Relaxed structures: Zr on Ga2AsSb(110)

The contact is strained to fit the semiconductor's face, in one or more orientations, and the learned potential PET-MAD chose the terminations. DFT then relaxed each cell, with the semiconductor's middle held.

A periodic cell with two interfaces (As22Ga37Sb18Zr48), relaxed in r2SCAN:
125
Lattice="4.1757 5.9053 0 -8.3514 5.9053 0 0.8586 -0.8919 39.8773" pbc="T T T"
Sb -2.088 1.476 1.044
Ga -4.176 5.803 1.044
Ga 0 5.803 1.044
Sb -6.264 7.381 1.044
Sb -2.088 7.381 1.044
Ga -4.176 11.708 1.044
Ga -2.088 3.055 3.132
Ga 2.088 3.055 3.132
As -4.176 4.429 3.132
As 0 4.429 3.132
Ga -2.088 8.96 3.132
As -4.176 10.334 3.132
Sb -2.088 1.476 5.22
Ga -4.176 5.803 5.22
Ga 0 5.803 5.22
Ga 4.176 5.803 5.22
Sb -6.264 7.381 5.22
Sb -2.088 7.381 5.22
Ga 2.001 3.107 7.236
As -4.182 4.412 7.249
As -4.21 10.294 7.242
Ga -2.061 3.069 7.318
As -0.017 4.542 7.385
Ga -2.074 8.886 7.393
Sb -6.415 7.142 9.197
Ga 3.691 5.748 9.278
Ga -4.186 5.601 9.413
Sb -2.125 7.628 9.779
Sb -2.229 2.272 9.854
Ga 0.208 5.251 9.878
Ga -5.287 9.266 10.442
Zr 0.338 2.717 11.358
Zr -2.35 4.893 11.367
Zr 2.351 5.727 11.689
Zr -5.137 6.689 12.035
Zr -0.044 7.63 11.956
Zr -3.151 9.395 12.165
As 0.606 0.249 12.748
As -4.789 4.131 12.742
As 2.365 3.351 13.08
As -2.47 6.859 13.144
Ga -1.598 2.924 13.171
Zr -0.006 5.073 14.082
Zr -3.158 4.764 14.765
Zr 0.792 2.034 14.898
Zr 3.269 5.091 14.907
Zr -6.167 5.239 14.899
Zr -4.355 7.943 14.989
Zr -1.197 8.154 15.127
Zr 1.63 7.498 15.229
Zr -1.005 3.71 17.009
Zr -3.124 9.605 17.345
Zr -3.992 3.647 17.441
Zr 2.092 3.781 17.436
Zr -2.686 6.495 17.494
Zr -0.561 0.645 17.605
Zr 0.503 6.465 17.744
Zr -5.805 6.58 17.685
Zr -1.403 8.231 19.639
Zr 0.665 2.398 19.839
Zr -4.458 8.298 19.835
Zr -1.059 5.089 19.86
Zr -4.146 5.176 20.016
Zr -2.408 2.403 20.073
Zr -7.362 5.212 20.088
Zr 2.102 5.222 20.264
Zr -5.895 6.907 22.04
Zr 0.101 6.975 22.159
Zr -5.664 3.963 22.28
Zr -2.763 6.968 22.258
Zr 0.378 3.911 22.555
Zr -0.865 0.977 22.673
Zr -4.551 9.568 22.888
Zr -2.652 3.909 22.993
As 1.68 2.239 24.309
As 1.063 7.475 24.621
Zr -4.293 6.319 24.774
Zr -1.497 8.757 24.838
Zr -7.293 5.549 24.922
Zr -1.121 5.746 25.094
Zr 2.068 4.995 25.162
Zr -0.723 2.615 25.435
Ga -3.155 3.926 25.776
Sb -4.143 8.95 26.118
As -0.616 0.456 27.06
Zr 1.836 1.772 27.141
Sb -5.35 4.943 27.188
Ga -1.809 7.545 27.315
Sb 0.24 4.436 27.48
Zr 0.994 7.338 27.606
Zr -2.555 5.092 28.164
Zr 2.847 4.186 28.702
Ga -3.959 7.558 28.848
Ga 0.821 -0.08 29.276
Ga -1.226 3.074 29.647
Ga 2.417 6.57 29.951
Ga -0.83 8.039 29.966
Ga 2.25 1.658 30.256
As -3.038 9.518 30.337
As -3.45 4.1 30.415
As 0.967 3.669 30.683
Sb -1.152 6.655 32.397
Sb 2.997 6.491 32.54
Sb -5.419 6.478 32.554
Ga -3.301 10.726 32.573
Ga -3.222 5.042 32.67
Ga 0.873 4.997 32.732
Ga -1.229 2.163 34.658
As -3.317 3.537 34.658
As 0.859 3.537 34.658
Ga -5.405 8.068 34.658
Ga -1.229 8.068 34.658
As -3.317 9.442 34.658
Ga -3.317 4.911 36.745
Ga 0.859 4.911 36.745
Sb -5.405 6.489 36.745
Sb -1.229 6.489 36.745
Sb 2.947 6.489 36.745
Ga -3.317 10.816 36.745
Ga -1.229 2.163 38.833
Ga 2.947 2.163 38.833
As -3.317 3.537 38.833
As 0.859 3.537 38.833
Ga -1.229 8.068 38.833
As -3.317 9.442 38.833

A periodic cell with two interfaces (As28Ga52Sb24Zr61), relaxed in r2SCAN:
165
Lattice="0 5.9053 0 -16.7028 0 0 4.1729 -1.2009 39.9502" pbc="T T T"
Sb -14.615 1.476 1.044
Sb -10.439 1.476 1.044
Sb -6.264 1.476 1.044
Sb -2.088 1.476 1.044
Ga -12.527 5.803 1.044
Ga -8.351 5.803 1.044
Ga -4.176 5.803 1.044
Ga 0 5.803 1.044
Ga -14.615 3.055 3.132
Ga -10.439 3.055 3.132
Ga -6.264 3.055 3.132
Ga -2.088 3.055 3.132
As -12.527 4.429 3.132
As -8.351 4.429 3.132
As -4.176 4.429 3.132
As 0 4.429 3.132
Ga -12.527 -0.103 5.22
Ga -8.351 -0.103 5.22
Ga -4.176 -0.103 5.22
Ga 0 -0.103 5.22
Sb -14.615 1.476 5.22
Sb -10.439 1.476 5.22
Sb -6.264 1.476 5.22
Sb -2.088 1.476 5.22
As -4.145 4.388 7.172
Ga -14.697 3.116 7.253
Ga -10.398 3.111 7.32
As -12.569 4.44 7.307
As -8.298 4.444 7.286
As -0.077 4.397 7.316
Ga -2.108 2.9 7.37
Ga -6.254 2.862 7.509
Ga -2.223 0.951 9.039
Ga -12.709 -0.006 9.312
Sb -14.889 1.687 9.444
Ga -7.909 5.488 9.517
Sb -10.055 1.657 9.586
Zr -4.152 3.48 9.564
Ga -0.17 5.384 9.625
Zr -7.025 2.299 10.206
Sb -4.651 0.539 10.265
Zr -10.543 4.576 10.696
Sb -1.647 2.764 11.012
Zr -12.575 2.061 11.245
Ga -13.236 4.844 11.706
Zr 0.979 3.593 11.915
Zr -6.692 4.883 11.949
Zr 0.919 0.658 12.037
Zr -2.378 5.431 11.991
Zr -9.477 1.749 12.448
Zr -4.158 2.312 12.701
Ga -6.85 2.245 12.928
As -9.303 4.957 13.095
Ga -11.782 0.285 13.283
Ga -1.434 1.788 13.592
As -14.016 2.082 13.69
As -4.522 5.08 13.661
As -0.332 4.877 13.904
Zr -11.532 3.28 14.094
Zr -14.195 5.031 14.614
Zr -7.043 0.293 14.836
Zr -8.569 3.177 15.01
Zr 0.591 2.604 15.314
Zr -2.582 3.964 15.322
Zr -10.195 0.191 15.489
Zr -5.638 3.296 15.457
Zr -3.571 1.041 15.582
Zr -0.037 -0.217 16.492
Zr -13.378 1.472 16.517
Zr -10.516 2.378 17.235
Zr -8.284 4.872 17.53
Zr -7.432 1.907 17.564
Zr -14.677 4.037 17.65
Zr -1.184 2.884 17.77
Zr -11.877 4.985 17.777
Zr -5.397 -0.342 17.971
Zr -2.425 -0.034 18.04
Zr -4.183 2.5 18.364
Zr 1.168 1.562 19.167
Zr -12.562 2.264 19.441
Zr -9.879 0.432 19.766
Zr -9.634 3.403 19.759
Zr -0.28 4.825 19.775
Zr -6.586 3.542 20.178
Zr -3.713 4.63 20.308
Zr -13.811 5.122 20.297
Zr -6.879 0.624 20.769
Zr -1.498 1.83 20.844
Zr -4.05 1.711 21.741
Zr -11.462 4.557 21.85
Zr 1.145 3.19 22.061
Zr 0.827 0.313 22.221
Zr -12.669 1.682 22.384
Zr -9.355 1.948 22.446
Zr -2.091 4.748 22.636
Zr -8.525 4.927 22.733
Zr -5.464 4.656 22.795
Zr -6.28 1.652 23.873
As -10.984 0.246 24.082
Zr -13.654 4.734 24.089
Zr -1.204 1.84 24.214
Ga 2.117 1.683 24.33
Ga -3.796 3.132 24.347
As 0.043 4.447 24.291
As -3.779 0.412 24.409
Zr -10.832 3.245 24.672
Ga -8.182 3.449 25.033
Zr -8.852 0.451 25.722
Zr -5.811 4.835 25.93
Zr -2.181 4.666 26.093
Zr 0.664 0.317 26.223
Zr -12.599 0.624 26.323
Zr 1.461 3.261 26.457
As -12.536 3.506 26.668
Zr -3.781 1.803 26.825
Sb -6.653 2.04 26.93
Ga -1.074 2.284 27.075
Zr -9.127 3.592 27.747
Sb -10.255 0.487 28.271
Sb -4.152 4.871 28.357
Ga -1.803 0.398 28.517
Ga -0.199 4.447 28.489
Ga -7.03 -0.29 28.586
Sb 2.103 0.41 28.622
Ga -12.408 4.772 28.794
Ga -6.447 1.535 30.309
As -8.25 3.308 30.43
Ga -2.081 1.785 30.486
Ga -10.329 1.944 30.54
As -4.273 3.04 30.504
Ga 2.064 2.023 30.678
As -12.466 3.265 30.709
As -0.065 3.29 30.657
Sb -10.371 0.294 32.602
Sb -6.237 0.271 32.623
Sb -2.16 0.261 32.631
Ga -4.22 4.498 32.581
Ga -8.293 4.577 32.618
Sb 2.085 0.301 32.655
Ga -12.494 4.68 32.727
Ga -0.041 4.669 32.706
Ga -10.442 1.854 34.731
Ga -6.266 1.854 34.731
Ga -2.091 1.854 34.731
Ga 2.085 1.854 34.731
As -12.53 3.228 34.731
As -8.354 3.228 34.731
As -4.178 3.228 34.731
As -0.003 3.228 34.731
Sb -10.442 0.275 36.818
Sb -6.266 0.275 36.818
Sb -2.091 0.275 36.818
Sb 2.085 0.275 36.818
Ga -12.53 4.602 36.818
Ga -8.354 4.602 36.818
Ga -4.178 4.602 36.818
Ga -0.003 4.602 36.818
Ga -10.442 1.854 38.906
Ga -6.266 1.854 38.906
Ga -2.091 1.854 38.906
Ga 2.085 1.854 38.906
As -12.53 3.228 38.906
As -8.354 3.228 38.906
As -4.178 3.228 38.906
As -0.003 3.228 38.906

A periodic cell with two interfaces (As28Ga52Sb24Zr59), relaxed in r2SCAN:
163
Lattice="8.3514 5.9053 0 -8.3514 5.9053 0 -4.795 -1.6852 39.2234" pbc="T T T"
Sb -2.088 1.476 1.044
Ga -8.351 5.803 1.044
Ga -4.176 5.803 1.044
Ga 0 5.803 1.044
Ga 4.176 5.803 1.044
Sb -6.264 7.381 1.044
Sb -2.088 7.381 1.044
Sb 2.088 7.381 1.044
Ga -2.088 3.055 3.132
Ga 2.088 3.055 3.132
As -4.176 4.429 3.132
As 0 4.429 3.132
As 4.176 4.429 3.132
Ga -2.088 8.96 3.132
Ga 2.088 8.96 3.132
As 0 10.334 3.132
Sb -2.088 1.476 5.22
Ga -8.351 5.803 5.22
Ga -4.176 5.803 5.22
Ga 0 5.803 5.22
Ga 4.176 5.803 5.22
Sb -6.264 7.381 5.22
Sb -2.088 7.381 5.22
Sb 2.088 7.381 5.22
As -4.166 4.213 7.038
As 4.226 4.479 7.171
Ga -2.014 9.065 7.192
Ga 2.012 8.956 7.282
As 0.028 10.399 7.387
Ga 2.163 3.125 7.475
As 0.054 4.5 7.484
Ga -2.155 2.727 7.576
Ga -4.367 5.913 8.701
Ga 4.009 5.606 9.357
Sb -1.962 7.69 9.426
Sb 2.229 7.644 9.592
Ga 0.141 5.769 9.785
Zr -0.626 2.969 9.851
Ga -2.05 0.529 10.008
Ga -0.39 10.272 10
As 2.863 3.426 10.058
Sb -7.129 6.714 10.262
Sb -3.213 4.139 10.712
Zr -4.266 6.982 11.104
Zr -2.985 9.843 11.23
Zr -6.126 4.232 11.524
Zr 0.11 8.018 11.687
Zr -4.182 1.43 12.027
Zr 1.381 3.197 12.3
Zr -0.951 5.35 12.384
Zr -0.628 0.127 12.551
Ga -1.527 2.66 12.624
Ga 1.714 5.992 13.006
As -2.431 7.462 13.114
Ga -6.081 6.648 13.187
As 5.302 5.167 13.51
As -7.883 3.914 13.631
Zr -3.952 4.591 13.574
Zr 2.438 8.177 14.564
Zr -4.45 8.427 14.643
Ga -1.433 3.969 14.732
Zr -2.84 1.693 14.882
Zr 0.544 2.026 15.087
Zr -0.747 8.055 15.227
Zr -6.425 5.223 15.527
Zr 3.572 5.499 15.521
Zr -9.593 5.202 15.649
Zr 0.661 5.39 15.569
Zr -2.728 6.017 15.892
Zr -4.306 3.544 17.09
Zr -2.942 9.17 17.304
Zr -1.086 3.374 17.442
Zr 2.162 3.595 17.505
Zr -7.906 3.535 17.734
Zr -4.819 6.75 17.712
Zr -3.051 0.792 17.932
Zr 2.162 6.916 18.004
Zr -7.938 6.675 18.061
Zr -0.92 6.717 18.07
Zr -5.885 4.727 19.634
Zr -2.782 4.758 19.59
Zr -9.951 4.722 19.762
Zr 0.412 4.749 19.981
Zr 3.649 4.855 20.073
Zr -2.927 7.94 20.095
Zr -6.212 8.001 20.248
Zr -1.331 1.935 20.325
Zr -4.507 2.152 20.453
Zr 0.466 8.196 20.651
Zr -7.924 5.593 21.47
Zr -4.345 6.253 22.074
Zr -2.496 3.553 22.427
Zr -3.033 0.139 22.5
Zr -1.316 6.235 22.473
Zr 2.083 6.371 22.513
Zr 0.625 3.485 22.636
Zr -1.941 9.176 22.682
Zr -6.092 3.966 22.865
Zr 3.419 3.601 23.052
Ga -0.717 1.219 23.349
As 0.341 8.169 23.732
As -4.325 2.248 23.805
Zr -6.386 6.89 24.294
As -3.557 7.509 24.451
As -1.055 4.442 24.675
Ga 3.531 5.827 24.782
Zr -8.669 4.782 24.946
Zr -3.719 4.834 25.079
Zr -2.139 1.911 25.505
Zr 1.469 4.031 25.616
Zr -1.139 7.056 25.678
Zr -3.076 9.922 25.738
Zr -6.207 2.25 25.759
Sb -6.293 5.037 26.661
Ga 0.599 1.646 26.879
Ga -4.27 0.575 27.18
Zr -4.76 7.479 27.174
Ga -9.256 3.164 27.515
Ga -4.114 3.316 27.568
Sb 1.074 6.115 27.613
Sb -9.879 5.935 27.728
Sb -2.547 5.6 27.832
Ga 3.331 4.249 27.854
Ga -7.058 7.423 29.505
As -0.623 3.079 29.76
Ga -6.894 1.395 29.911
As -8.987 2.73 29.935
As -4.711 2.662 29.891
Ga -2.742 7.282 29.9
As -4.854 8.69 29.863
Ga -2.459 1.499 29.989
Sb -6.883 5.796 31.718
Sb -2.678 -0.234 31.921
Ga -4.836 4.145 31.919
Ga -0.637 4.093 31.947
Sb 1.446 5.678 31.943
Ga -8.916 4.167 31.958
Ga 3.55 4.159 31.985
Sb -2.73 5.681 31.96
Ga -6.883 1.37 34.004
Ga -2.707 1.37 34.004
As -8.971 2.744 34.004
As -4.795 2.744 34.004
As -0.619 2.744 34.004
Ga -6.883 7.275 34.004
Ga -2.707 7.275 34.004
As -4.795 8.649 34.004
Sb -2.707 -0.209 36.092
Ga -8.971 4.118 36.092
Ga -4.795 4.118 36.092
Ga -0.619 4.118 36.092
Ga 3.556 4.117 36.092
Sb -6.883 5.696 36.092
Sb -2.707 5.696 36.092
Sb 1.469 5.696 36.092
Ga -6.883 1.37 38.18
Ga -2.707 1.37 38.18
As -8.971 2.744 38.18
As -4.795 2.744 38.18
As -0.619 2.744 38.18
Ga -6.883 7.275 38.18
Ga -2.707 7.275 38.18
As -4.795 8.649 38.18

A periodic cell with two interfaces (As28Ga51Sb24Zr63), relaxed in r2SCAN:
166
Lattice="8.3514 0 0 0 11.8105 0 2.5453 -2.379 39.8403" pbc="T T T"
Sb 2.088 1.476 1.044
Sb 6.264 1.476 1.044
Ga 4.176 5.803 1.044
Ga 8.351 5.803 1.044
Sb 2.088 7.381 1.044
Sb 6.264 7.381 1.044
Ga 4.176 11.708 1.044
Ga 8.351 11.708 1.044
Ga 2.088 3.055 3.132
Ga 6.264 3.055 3.132
As 4.176 4.429 3.132
As 8.351 4.429 3.132
Ga 2.088 8.96 3.132
Ga 6.264 8.96 3.132
As 4.176 10.334 3.132
As 8.351 10.334 3.132
Ga 4.176 -0.103 5.22
Ga 8.351 -0.103 5.22
Sb 2.088 1.476 5.22
Sb 6.264 1.476 5.22
Ga 4.176 5.803 5.22
Ga 8.351 5.803 5.22
Sb 2.088 7.381 5.22
Sb 6.264 7.381 5.22
As 4.031 10.216 7.108
Ga 6.153 8.964 7.245
As 8.188 10.286 7.236
As 8.428 4.376 7.306
As 4.143 4.533 7.28
Ga 2.189 3.026 7.377
Ga 1.99 8.783 7.429
Ga 6.206 2.97 7.582
Ga 4.332 -0.062 8.956
Sb 6.298 6.924 9.031
Ga 7.203 11.191 9.328
Ga 8.784 5.535 9.578
Ga 3.41 2.472 9.677
Ga 3.446 5.183 9.714
Sb 8.791 1.786 9.779
Zr 8.594 8.659 9.769
Sb 3.205 7.969 9.908
Ga 6.416 4.165 9.96
Sb 1.841 11.052 10.097
Zr 5.866 1.424 10.565
Zr 5.724 9.303 10.845
Zr 6.941 6.366 11.855
Zr 8.295 3.565 11.968
Zr 1.816 6.245 11.981
Zr 7.922 -0.29 12.176
Zr 2.833 1.003 12.198
Zr 4.786 4.075 12.172
Zr 2.644 9.475 12.396
As 8.181 8.734 12.497
As 4.967 -0.665 12.648
Ga 4.397 7.19 12.564
As 2.342 3.464 13.019
As 6.493 2.071 13.168
Zr 5.888 9.032 14.159
Zr 0.942 1.638 14.685
Zr 8.193 7.035 14.79
Zr 4.163 2.617 14.925
Zr 5.104 5.925 14.917
Zr 8.925 10.284 14.887
Zr 3.463 -0.716 15.043
Zr 7.178 3.94 14.997
Zr 2.765 8.037 15.008
Zr 6.428 0.241 15.112
Zr 1.933 4.949 15.128
Zr 4.674 7.851 17.261
Zr 7.563 8.85 17.267
Zr 3.007 1.247 17.409
Zr 9.258 3.36 17.42
Zr 8.446 0.268 17.468
Zr 6.106 2.292 17.483
Zr 3.969 4.554 17.457
Zr 7.031 5.715 17.473
Zr 5.322 -0.891 17.57
Zr 1.581 6.725 17.595
Zr 2.317 9.829 17.71
Zr 7.309 3.787 19.876
Zr 5.095 5.926 19.932
Zr 4.113 2.652 20.036
Zr 5.609 9.148 20.009
Zr 8.692 10.207 19.97
Zr 9.52 1.495 20.092
Zr 8.106 7.048 20.126
Zr 3.54 -0.365 20.188
Zr 6.54 0.431 20.232
Zr 1.918 4.853 20.168
Zr 2.714 7.792 20.165
Zr 6.197 2.454 22.372
Zr 2.301 9.656 22.356
Zr 4.03 4.591 22.488
Zr 6.983 5.54 22.55
Zr 4.63 7.669 22.521
Zr 7.67 8.854 22.492
Zr 9.164 3.294 22.599
Zr 8.509 0.021 22.824
Zr 5.171 -0.768 22.94
Zr 3.2 1.639 22.987
Zr 1.714 6.618 23.269
As 5.896 9.011 24.441
As 2.59 -0.595 24.475
Ga 6.441 1.027 24.659
As 8.589 4.884 24.809
Ga 9.242 8.814 24.802
Ga 4.16 6.188 24.922
Zr 6.022 3.909 25.134
Zr 9.151 1.538 25.341
Zr 2.744 3.792 25.371
Zr 3.638 8.935 25.717
Zr 7.052 7.068 25.751
Zr 6.936 -1.159 26.19
Zr 4.051 0.801 26.157
Zr 10.024 6.409 26.762
Ga 6.854 1.617 27.232
Ga 8.866 3.472 27.232
As 4.64 3.124 27.316
Ga 8.935 8.931 27.316
Zr 4.678 5.856 27.625
Sb 9.366 -0.202 27.765
Ga 6.254 8.475 28.13
Sb 4.639 -1.133 28.223
Sb 7.536 5.481 28.259
Ga 3.049 8.339 28.376
Ga 2.747 4.16 28.699
As 6.728 2.089 30.15
Ga 8.812 0.754 30.227
Ga 4.642 0.75 30.321
As 2.539 2.208 30.362
Sb 4.609 6.393 30.424
Ga 8.661 6.557 30.436
As 6.691 8.087 30.626
As 2.438 7.916 30.704
Sb 8.825 -0.792 32.419
Ga 6.787 3.222 32.406
Sb 4.596 -0.813 32.474
Ga 2.503 3.38 32.536
Sb 8.766 4.953 32.509
Ga 6.717 9.482 32.643
Sb 4.689 4.801 32.702
Ga 2.521 9.43 32.651
Ga 4.633 0.676 34.621
Ga 8.809 0.676 34.621
As 2.545 2.05 34.621
As 6.721 2.05 34.621
Ga 4.633 6.581 34.621
Ga 8.809 6.581 34.621
As 2.545 7.955 34.621
As 6.721 7.955 34.621
Sb 4.633 -0.903 36.709
Sb 8.809 -0.903 36.709
Ga 2.545 3.424 36.709
Ga 6.721 3.424 36.709
Sb 4.633 5.002 36.709
Sb 8.809 5.002 36.709
Ga 2.545 9.329 36.709
Ga 6.721 9.329 36.709
Ga 4.633 0.676 38.796
Ga 8.809 0.676 38.796
As 2.545 2.05 38.796
As 6.721 2.05 38.796
Ga 4.633 6.581 38.796
Ga 8.809 6.581 38.796
As 2.545 7.955 38.796
As 6.721 7.955 38.796
